Relaxed structures from a DFT study of Cr(CO)6 adsorbed on Ir(111), with a quarter layer of O in fcc hollows (2×2)

They can include metastable forms and reference structures, such as a clean host or a free molecule. Learned potentials proposed many of the starting structures, and made any amorphous part.

A slab (C6CrIr64O10), relaxed in r2SCAN+rVV10 with the first 32 atoms held:
81
Lattice="10.8437 0 0 -5.4218 9.3909 0 0 0 29" pbc="T T F"
Ir 0 1.565 5
Ir 2.711 1.565 5
Ir 5.422 1.565 5
Ir 8.133 1.565 5
Ir -1.355 3.913 5
Ir 1.355 3.913 5
Ir 4.066 3.913 5
Ir 6.777 3.913 5
Ir -2.711 6.261 5
Ir 0 6.261 5
Ir 2.711 6.261 5
Ir 5.422 6.261 5
Ir -4.066 8.608 5
Ir -1.355 8.608 5
Ir 1.355 8.608 5
Ir 4.066 8.608 5
Ir 1.355 0.783 7.213
Ir 4.066 0.783 7.213
Ir 6.777 0.783 7.213
Ir 9.488 0.783 7.213
Ir 0 3.13 7.213
Ir 2.711 3.13 7.213
Ir 5.422 3.13 7.213
Ir 8.133 3.13 7.213
Ir -1.355 5.478 7.213
Ir 1.355 5.478 7.213
Ir 4.066 5.478 7.213
Ir 6.777 5.478 7.213
Ir -2.711 7.826 7.213
Ir 0 7.826 7.213
Ir 2.711 7.826 7.213
Ir 5.422 7.826 7.213
Ir 1.359 2.345 9.4
Ir 6.782 2.345 9.4
Ir -1.351 2.35 9.383
Ir 4.071 2.35 9.386
Ir -2.702 4.691 9.38
Ir 0 4.691 9.383
Ir 2.719 4.69 9.378
Ir 5.423 4.69 9.382
Ir -4.061 7.045 9.382
Ir -1.351 7.041 9.4
Ir 1.358 7.045 9.382
Ir 4.07 7.041 9.393
Ir -5.413 9.387 9.378
Ir -2.711 9.386 9.386
Ir 0.009 9.386 9.382
Ir 2.711 9.388 9.382
Ir 0.056 1.599 11.634
Ir 2.647 1.603 11.638
Ir 5.484 1.6 11.636
Ir 8.074 1.6 11.636
Ir 1.355 3.848 11.634
Ir 6.779 3.848 11.634
Ir -1.353 3.912 11.561
Ir 4.068 3.913 11.564
Ir -2.653 6.291 11.633
Ir -0.059 6.294 11.636
Ir 2.77 6.294 11.618
Ir 5.361 6.295 11.619
Ir -1.355 8.537 11.635
Ir 4.067 8.54 11.617
Ir -4.066 8.607 11.565
Ir 1.359 8.607 11.564
O 4.065 0.783 12.828
O 9.488 0.771 12.839
O 1.365 5.484 12.84
O 6.768 5.484 12.839
O 4.099 4.444 14.507
O 1.841 8.347 14.511
O -4.48 8.356 14.47
C 4.108 5.458 15.039
C 2.724 7.849 15.041
C 5.492 7.853 15.015
Cr 4.12 7.06 16.058
C 5.47 6.294 17.149
C 4.13 8.611 17.149
C 2.794 6.292 17.177
O 9.558 0.154 17.806
O 1.996 5.829 17.849
O 6.282 5.834 17.805

A slab (C6CrIr64O10), relaxed in r2SCAN+rVV10 with the first 32 atoms held:
81
Lattice="10.8437 0 0 -5.4218 9.3909 0 0 0 29" pbc="T T F"
Ir 0 1.565 5
Ir 2.711 1.565 5
Ir 5.422 1.565 5
Ir 8.133 1.565 5
Ir -1.355 3.913 5
Ir 1.355 3.913 5
Ir 4.066 3.913 5
Ir 6.777 3.913 5
Ir -2.711 6.261 5
Ir 0 6.261 5
Ir 2.711 6.261 5
Ir 5.422 6.261 5
Ir -4.066 8.608 5
Ir -1.355 8.608 5
Ir 1.355 8.608 5
Ir 4.066 8.608 5
Ir 1.355 0.783 7.213
Ir 4.066 0.783 7.213
Ir 6.777 0.783 7.213
Ir 9.488 0.783 7.213
Ir 0 3.13 7.213
Ir 2.711 3.13 7.213
Ir 5.422 3.13 7.213
Ir 8.133 3.13 7.213
Ir -1.355 5.478 7.213
Ir 1.355 5.478 7.213
Ir 4.066 5.478 7.213
Ir 6.777 5.478 7.213
Ir -2.711 7.826 7.213
Ir 0 7.826 7.213
Ir 2.711 7.826 7.213
Ir 5.422 7.826 7.213
Ir 1.362 2.345 9.398
Ir 4.071 2.345 9.371
Ir 6.782 2.344 9.389
Ir -1.347 2.351 9.374
Ir -2.7 4.698 9.383
Ir 0.003 4.697 9.387
Ir 2.718 4.691 9.366
Ir 5.42 4.691 9.37
Ir -4.058 7.044 9.379
Ir 1.354 7.04 9.385
Ir 4.069 7.041 9.39
Ir -5.41 9.385 9.373
Ir -2.696 9.382 9.404
Ir 0 9.386 9.391
Ir 2.702 9.382 9.401
Ir -1.348 7.042 9.451
Ir 4.066 3.908 11.544
Ir 0.061 1.602 11.627
Ir 2.642 1.611 11.631
Ir 5.488 1.633 11.618
Ir 8.072 1.614 11.621
Ir 1.361 3.846 11.625
Ir 6.773 3.843 11.62
Ir -1.349 3.904 11.56
Ir -2.718 6.244 11.637
Ir 2.781 6.271 11.619
Ir 5.35 6.287 11.62
Ir 4.069 8.531 11.614
Ir -4.086 8.612 11.561
Ir 1.391 8.626 11.556
Ir -0.058 6.266 11.744
Ir -1.411 8.499 11.832
O 9.483 0.782 12.817
O 4.078 0.897 12.838
O 1.44 5.423 12.87
O 6.691 5.433 12.858
C -0.111 7.749 13.279
O 0.959 8.341 13.592
O -2.029 4.275 14.526
C -1.931 5.416 14.455
C -3.437 7.846 14.472
O -4.524 8.191 14.562
Cr -1.619 7.277 14.73
C -1.219 9.061 15.305
C 0.02 6.632 15.437
O 4.439 0.68 15.774
O 0.965 6.221 15.92
C -2.185 7.007 16.481
O -2.527 6.851 17.561

A slab (C6CrIr64O10), relaxed in r2SCAN+rVV10 with the first 32 atoms held:
81
Lattice="10.8437 0 0 -5.4218 9.3909 0 0 0 29" pbc="T T F"
Ir 0 1.565 5
Ir 2.711 1.565 5
Ir 5.422 1.565 5
Ir 8.133 1.565 5
Ir -1.355 3.913 5
Ir 1.355 3.913 5
Ir 4.066 3.913 5
Ir 6.777 3.913 5
Ir -2.711 6.261 5
Ir 0 6.261 5
Ir 2.711 6.261 5
Ir 5.422 6.261 5
Ir -4.066 8.608 5
Ir -1.355 8.608 5
Ir 1.355 8.608 5
Ir 4.066 8.608 5
Ir 1.355 0.783 7.213
Ir 4.066 0.783 7.213
Ir 6.777 0.783 7.213
Ir 9.488 0.783 7.213
Ir 0 3.13 7.213
Ir 2.711 3.13 7.213
Ir 5.422 3.13 7.213
Ir 8.133 3.13 7.213
Ir -1.355 5.478 7.213
Ir 1.355 5.478 7.213
Ir 4.066 5.478 7.213
Ir 6.777 5.478 7.213
Ir -2.711 7.826 7.213
Ir 0 7.826 7.213
Ir 2.711 7.826 7.213
Ir 5.422 7.826 7.213
Ir 5.437 -0.001 9.37
Ir -1.345 2.346 9.371
Ir 1.368 2.346 9.398
Ir 6.774 2.34 9.406
Ir 4.073 2.366 9.39
Ir 0.011 4.684 9.373
Ir 2.724 4.696 9.409
Ir 5.405 4.702 9.434
Ir 8.128 4.685 9.373
Ir -1.342 7.048 9.39
Ir 1.359 7.04 9.379
Ir 4.061 7.04 9.433
Ir 6.777 7.039 9.377
Ir -5.414 9.379 9.396
Ir -2.715 9.386 9.395
Ir 2.724 9.384 9.385
Ir -1.391 3.928 11.547
Ir -2.667 6.242 11.525
Ir 0.038 1.603 11.624
Ir 2.662 1.585 11.612
Ir 5.468 1.555 11.607
Ir 8.097 1.593 11.622
Ir 1.332 3.839 11.621
Ir 6.803 3.896 11.556
Ir -0.052 6.287 11.611
Ir -4.009 8.602 11.562
Ir -1.319 8.551 11.601
Ir 1.357 8.602 11.563
Ir 2.728 6.289 11.694
Ir 5.463 6.278 11.658
Ir 4.026 8.571 11.669
Ir 4.103 3.91 11.851
O 4.057 0.745 12.862
O 9.503 0.838 12.873
O 1.256 5.42 12.858
C 5.794 7.328 13.476
C 3.9 3.494 13.63
O -4.153 8.108 13.721
Cr 4.142 6.524 13.871
O 1.041 8.859 14.498
O 3.745 3.121 14.707
C 6.507 0.599 14.78
C 3.999 8.077 14.844
C 2.619 6.143 14.959
O 6.553 1.719 15.065
C 5.143 5.654 15.167
O 3.93 9.029 15.479
O 1.784 5.965 15.712
O 5.808 5.154 15.952

A slab (C6CrIr64O10), relaxed in r2SCAN+rVV10 with the first 32 atoms held:
81
Lattice="10.8437 0 0 -5.4218 9.3909 0 0 0 29" pbc="T T F"
Ir 0 1.565 5
Ir 2.711 1.565 5
Ir 5.422 1.565 5
Ir 8.133 1.565 5
Ir -1.355 3.913 5
Ir 1.355 3.913 5
Ir 4.066 3.913 5
Ir 6.777 3.913 5
Ir -2.711 6.261 5
Ir 0 6.261 5
Ir 2.711 6.261 5
Ir 5.422 6.261 5
Ir -4.066 8.608 5
Ir -1.355 8.608 5
Ir 1.355 8.608 5
Ir 4.066 8.608 5
Ir 1.355 0.783 7.213
Ir 4.066 0.783 7.213
Ir 6.777 0.783 7.213
Ir 9.488 0.783 7.213
Ir 0 3.13 7.213
Ir 2.711 3.13 7.213
Ir 5.422 3.13 7.213
Ir 8.133 3.13 7.213
Ir -1.355 5.478 7.213
Ir 1.355 5.478 7.213
Ir 4.066 5.478 7.213
Ir 6.777 5.478 7.213
Ir -2.711 7.826 7.213
Ir 0 7.826 7.213
Ir 2.711 7.826 7.213
Ir 5.422 7.826 7.213
Ir 0.004 0 9.374
Ir 2.704 0.002 9.399
Ir 8.134 0.005 9.375
Ir 4.062 2.344 9.382
Ir -1.331 2.358 9.435
Ir 1.361 2.356 9.432
Ir 6.781 2.351 9.406
Ir -2.691 4.683 9.386
Ir -0.002 4.684 9.409
Ir 2.714 4.691 9.378
Ir 5.423 4.682 9.373
Ir -4.058 7.048 9.397
Ir -1.35 7.034 9.399
Ir 1.352 7.039 9.373
Ir 4.072 7.028 9.386
Ir 0 9.385 9.368
Ir 4.027 8.584 11.524
Ir 8.11 1.55 11.551
Ir 5.468 1.581 11.618
Ir 4.066 3.915 11.563
Ir 6.751 3.86 11.611
Ir -2.666 6.297 11.616
Ir -0.047 6.31 11.62
Ir 2.76 6.287 11.605
Ir 5.35 6.274 11.604
Ir -4.091 8.567 11.559
Ir -1.338 8.559 11.623
Ir 1.388 8.626 11.551
Ir 0.003 1.526 11.661
Ir 2.7 1.619 11.675
Ir 1.374 3.893 11.692
Ir -1.367 3.882 11.861
O 6.747 5.503 12.844
O 4.114 0.747 12.873
O 1.363 5.596 12.868
C 0.724 0.715 13.477
C -1.644 4.271 13.636
O -4.466 8.941 13.725
Cr 0.841 2.551 13.871
O 4.418 4.094 14.49
O -1.901 4.596 14.708
C 2.262 1.904 14.841
C 5.372 3.494 14.789
C 1.266 4.057 14.966
O 6.317 2.896 15.087
C -0.418 2.111 15.161
O 3.124 1.491 15.473
O 1.528 4.869 15.72
O 9.655 1.782 15.94

A slab (C6CrIr64O10), relaxed in rev-vdW-DF2 with the first 32 atoms held:
81
Lattice="10.9141 0 0 -5.4571 9.4519 0 0 0 29.1885" pbc="T T F"
Ir 0 1.575 5.033
Ir 2.729 1.575 5.033
Ir 5.457 1.575 5.033
Ir 8.186 1.575 5.033
Ir -1.364 3.938 5.033
Ir 1.364 3.938 5.033
Ir 4.092 3.938 5.033
Ir 6.821 3.938 5.033
Ir -2.729 6.302 5.033
Ir 0 6.302 5.033
Ir 2.729 6.302 5.033
Ir 5.457 6.302 5.033
Ir -4.092 8.664 5.033
Ir -1.364 8.664 5.033
Ir 1.364 8.664 5.033
Ir 4.092 8.664 5.033
Ir 1.364 0.788 7.26
Ir 4.092 0.788 7.26
Ir 6.821 0.788 7.26
Ir 9.55 0.788 7.26
Ir 0 3.15 7.26
Ir 2.729 3.15 7.26
Ir 5.457 3.15 7.26
Ir 8.186 3.15 7.26
Ir -1.364 5.514 7.26
Ir 1.364 5.514 7.26
Ir 4.092 5.514 7.26
Ir 6.821 5.514 7.26
Ir -2.729 7.877 7.26
Ir 0 7.877 7.26
Ir 2.729 7.877 7.26
Ir 5.457 7.877 7.26
Ir -1.361 2.364 9.446
Ir 4.097 2.364 9.446
Ir -2.721 4.722 9.441
Ir 0.001 4.722 9.446
Ir 2.735 4.721 9.441
Ir 5.458 4.721 9.443
Ir -4.088 7.09 9.444
Ir 1.367 7.09 9.444
Ir -5.45 9.449 9.441
Ir -2.728 9.448 9.447
Ir 0.007 9.448 9.442
Ir 2.729 9.449 9.444
Ir 1.367 2.361 9.466
Ir 6.825 2.361 9.467
Ir -1.361 7.087 9.466
Ir 4.096 7.087 9.461
Ir -1.362 3.937 11.636
Ir 4.095 3.938 11.636
Ir -4.092 8.663 11.637
Ir 1.367 8.663 11.636
Ir 0.053 1.607 11.706
Ir 2.671 1.61 11.71
Ir 5.513 1.607 11.708
Ir 8.131 1.607 11.71
Ir 1.365 3.878 11.707
Ir 6.823 3.878 11.706
Ir -2.674 6.33 11.705
Ir -0.054 6.333 11.71
Ir 2.783 6.332 11.697
Ir 5.401 6.333 11.696
Ir -1.363 8.6 11.707
Ir 4.092 8.602 11.695
O 4.091 0.787 12.923
O 9.553 0.779 12.931
O 1.372 5.517 12.931
O 6.816 5.519 12.93
O -4.337 8.417 14.617
O 4.289 4.517 14.787
O 2.092 8.36 14.864
C 5.746 7.909 15.235
C 4.354 5.521 15.348
C 2.996 7.889 15.399
Cr 4.444 7.124 16.371
C 5.859 6.359 17.382
C 4.518 8.693 17.44
C 3.191 6.374 17.59
O 6.715 5.894 17.994
O 10.022 0.192 18.086
O 2.44 5.922 18.333

A slab (C6CrIr64O10), relaxed in vdW-DF2 with the first 32 atoms held:
81
Lattice="11.2731 0 0 -5.6365 9.7628 0 0 0 30.1484" pbc="T T F"
Ir 0 1.627 5.198
Ir 2.818 1.627 5.198
Ir 5.637 1.627 5.198
Ir 8.455 1.627 5.198
Ir -1.409 4.068 5.198
Ir 1.409 4.068 5.198
Ir 4.227 4.068 5.198
Ir 7.045 4.068 5.198
Ir -2.818 6.509 5.198
Ir 0 6.509 5.198
Ir 2.818 6.509 5.198
Ir 5.637 6.509 5.198
Ir -4.227 8.949 5.198
Ir -1.409 8.949 5.198
Ir 1.409 8.949 5.198
Ir 4.227 8.949 5.198
Ir 1.409 0.814 7.499
Ir 4.227 0.814 7.499
Ir 7.045 0.814 7.499
Ir 9.864 0.814 7.499
Ir 0 3.254 7.499
Ir 2.818 3.254 7.499
Ir 5.637 3.254 7.499
Ir 8.455 3.254 7.499
Ir -1.409 5.695 7.499
Ir 1.409 5.695 7.499
Ir 4.227 5.695 7.499
Ir 7.045 5.695 7.499
Ir -2.818 8.136 7.499
Ir 0 8.136 7.499
Ir 2.818 8.136 7.499
Ir 5.637 8.136 7.499
Ir -1.407 2.442 9.747
Ir 4.23 2.442 9.748
Ir -2.81 4.877 9.741
Ir 0.001 4.879 9.747
Ir 2.826 4.876 9.74
Ir 5.638 4.878 9.744
Ir -4.224 7.323 9.745
Ir 1.411 7.323 9.745
Ir -5.628 9.759 9.74
Ir -2.817 9.761 9.748
Ir 0.008 9.758 9.742
Ir 2.818 9.762 9.745
Ir 1.409 2.441 9.772
Ir 7.047 2.441 9.772
Ir -1.408 7.322 9.771
Ir 4.228 7.322 9.764
Ir -1.406 4.067 12.007
Ir 4.231 4.067 12.005
Ir -4.224 8.948 12.004
Ir 1.412 8.948 12.005
Ir 0.091 1.682 12.114
Ir 2.713 1.689 12.115
Ir 5.735 1.685 12.115
Ir 8.357 1.686 12.117
Ir 1.408 3.963 12.114
Ir 7.048 3.964 12.114
Ir -2.725 6.559 12.113
Ir -0.099 6.565 12.116
Ir 2.911 6.563 12.102
Ir 5.536 6.567 12.099
Ir -1.409 8.836 12.113
Ir 4.227 8.843 12.1
O 4.225 0.815 13.235
O 9.864 0.806 13.253
O 1.415 5.701 13.253
O 7.037 5.703 13.253
O -4.484 8.666 15.177
O 4.501 4.735 15.324
O 2.284 8.618 15.41
C 5.974 8.163 15.819
C 4.56 5.722 15.915
C 3.17 8.146 15.975
Cr 4.642 7.352 16.994
C 6.096 6.56 18.035
C 4.714 8.956 18.112
C 3.34 6.567 18.226
O 6.953 6.096 18.647
O 10.395 0.136 18.769
O 2.577 6.108 18.954

A slab (C6CrIr64O10), relaxed in rev-vdW-DF2 with the first 32 atoms held:
81
Lattice="10.9141 0 0 -5.4571 9.4519 0 0 0 29.1885" pbc="T T F"
Ir 0 1.575 5.033
Ir 2.729 1.575 5.033
Ir 5.457 1.575 5.033
Ir 8.186 1.575 5.033
Ir -1.364 3.938 5.033
Ir 1.364 3.938 5.033
Ir 4.092 3.938 5.033
Ir 6.821 3.938 5.033
Ir -2.729 6.302 5.033
Ir 0 6.302 5.033
Ir 2.729 6.302 5.033
Ir 5.457 6.302 5.033
Ir -4.092 8.664 5.033
Ir -1.364 8.664 5.033
Ir 1.364 8.664 5.033
Ir 4.092 8.664 5.033
Ir 1.364 0.788 7.26
Ir 4.092 0.788 7.26
Ir 6.821 0.788 7.26
Ir 9.55 0.788 7.26
Ir 0 3.15 7.26
Ir 2.729 3.15 7.26
Ir 5.457 3.15 7.26
Ir 8.186 3.15 7.26
Ir -1.364 5.514 7.26
Ir 1.364 5.514 7.26
Ir 4.092 5.514 7.26
Ir 6.821 5.514 7.26
Ir -2.729 7.877 7.26
Ir 0 7.877 7.26
Ir 2.729 7.877 7.26
Ir 5.457 7.877 7.26
Ir 0.004 0.001 9.436
Ir 8.186 0.006 9.435
Ir 4.088 2.358 9.444
Ir -2.709 4.712 9.449
Ir 2.73 4.723 9.439
Ir 5.457 4.713 9.434
Ir 1.36 7.085 9.434
Ir -0.001 9.447 9.431
Ir 2.721 0.003 9.462
Ir -1.339 2.374 9.497
Ir 1.37 2.37 9.496
Ir 6.823 2.368 9.47
Ir -0.002 4.713 9.471
Ir -4.085 7.094 9.456
Ir -1.359 7.081 9.463
Ir 4.098 7.073 9.45
Ir 8.164 1.559 11.627
Ir 4.093 3.94 11.634
Ir -4.118 8.62 11.631
Ir 4.053 8.643 11.599
Ir 1.397 8.682 11.625
Ir 0.003 1.535 11.742
Ir 5.502 1.593 11.691
Ir 6.793 3.89 11.685
Ir -2.686 6.338 11.687
Ir 2.778 6.327 11.679
Ir 5.388 6.309 11.678
Ir -0.046 6.353 11.691
Ir -1.348 8.616 11.695
Ir 2.72 1.63 11.754
Ir 1.385 3.921 11.764
Ir -1.374 3.907 11.921
O 6.796 5.541 12.933
O 4.147 0.746 12.959
O 1.368 5.635 12.953
C 0.73 0.721 13.556
C -1.636 4.295 13.713
O -4.513 9 13.82
Cr 0.898 2.567 13.948
O -1.887 4.621 14.795
C 2.311 1.897 14.925
O 4.633 4.131 14.854
C 1.338 4.075 15.044
C 5.566 3.453 15.066
C -0.342 2.14 15.268
O 6.493 2.775 15.275
O 3.162 1.461 15.572
O 1.6 4.887 15.811
O 9.82 1.815 16.079

A slab (C6CrIr64O10), relaxed in vdW-DF2 with the first 32 atoms held:
81
Lattice="11.2731 0 0 -5.6365 9.7628 0 0 0 30.1484" pbc="T T F"
Ir 0 1.627 5.198
Ir 2.818 1.627 5.198
Ir 5.637 1.627 5.198
Ir 8.455 1.627 5.198
Ir -1.409 4.068 5.198
Ir 1.409 4.068 5.198
Ir 4.227 4.068 5.198
Ir 7.045 4.068 5.198
Ir -2.818 6.509 5.198
Ir 0 6.509 5.198
Ir 2.818 6.509 5.198
Ir 5.637 6.509 5.198
Ir -4.227 8.949 5.198
Ir -1.409 8.949 5.198
Ir 1.409 8.949 5.198
Ir 4.227 8.949 5.198
Ir 1.409 0.814 7.499
Ir 4.227 0.814 7.499
Ir 7.045 0.814 7.499
Ir 9.864 0.814 7.499
Ir 0 3.254 7.499
Ir 2.818 3.254 7.499
Ir 5.637 3.254 7.499
Ir 8.455 3.254 7.499
Ir -1.409 5.695 7.499
Ir 1.409 5.695 7.499
Ir 4.227 5.695 7.499
Ir 7.045 5.695 7.499
Ir -2.818 8.136 7.499
Ir 0 8.136 7.499
Ir 2.818 8.136 7.499
Ir 5.637 8.136 7.499
Ir 8.458 0.006 9.735
Ir 4.223 2.437 9.742
Ir -2.808 4.879 9.747
Ir 1.403 7.311 9.741
Ir 0.003 9.755 9.729
Ir 0.015 0.014 9.758
Ir 2.822 0.01 9.77
Ir 1.408 2.449 9.809
Ir -1.398 2.469 9.772
Ir 7.039 2.456 9.754
Ir -0.003 4.867 9.772
Ir 2.812 4.868 9.752
Ir 5.635 4.877 9.751
Ir -4.22 7.33 9.76
Ir -1.407 7.312 9.769
Ir 4.223 7.302 9.766
Ir 8.428 1.618 11.98
Ir 4.221 4.059 11.996
Ir 4.21 8.928 11.989
Ir -4.264 8.967 12.026
Ir 1.457 8.972 11.998
Ir -0.017 1.605 12.089
Ir 5.738 1.669 12.067
Ir 7.004 3.955 12.084
Ir -2.734 6.588 12.096
Ir -0.067 6.561 12.103
Ir 2.887 6.552 12.109
Ir 5.509 6.577 12.115
Ir -1.384 8.83 12.093
Ir 2.712 1.697 12.187
Ir 1.397 3.993 12.169
Ir -1.449 4.037 12.287
O 4.318 0.747 13.234
O 7.027 5.717 13.22
O 1.398 5.745 13.32
C -1.651 4.21 14.142
Cr 1.253 1.647 14.454
C -0.538 1.001 14.816
C 3.016 2.319 14.955
O 9.733 0.616 15.251
O -1.818 4.34 15.278
C 1.795 0.081 15.395
O 3.988 2.734 15.418
O 6.371 0.035 15.66
C 6.747 1.145 15.676
O 7.124 2.254 15.685
C 0.82 2.809 15.92
O -3.499 8.889 15.945
O 0.597 3.511 16.805
